Relaxed crystal structures

Sb2Se (P-3m1), relaxed in HSE06+D3:
{"group": "P-3m1", "cell": {"a": 4.119, "c": 16.464}, "sites": [["Sb", "2c", 0, 0, 0.3345], ["Sb", "2d", "1/3", "2/3", 0.1061], ["Sb", "2d", "1/3", "2/3", 0.4296], ["Se", "1a", 0, 0, 0], ["Se", "2d", "1/3", "2/3", 0.8043]]}

Sb2Te2Se (R-3m), relaxed in vdW-DF-cx:
{"group": "R-3m", "cell": {"a": 4.194, "c": 29.651}, "sites": [["Sb", "6c", 0, 0, 0.3933], ["Te", "6c", 0, 0, 0.2143], ["Se", "3a", 0, 0, 0]]}
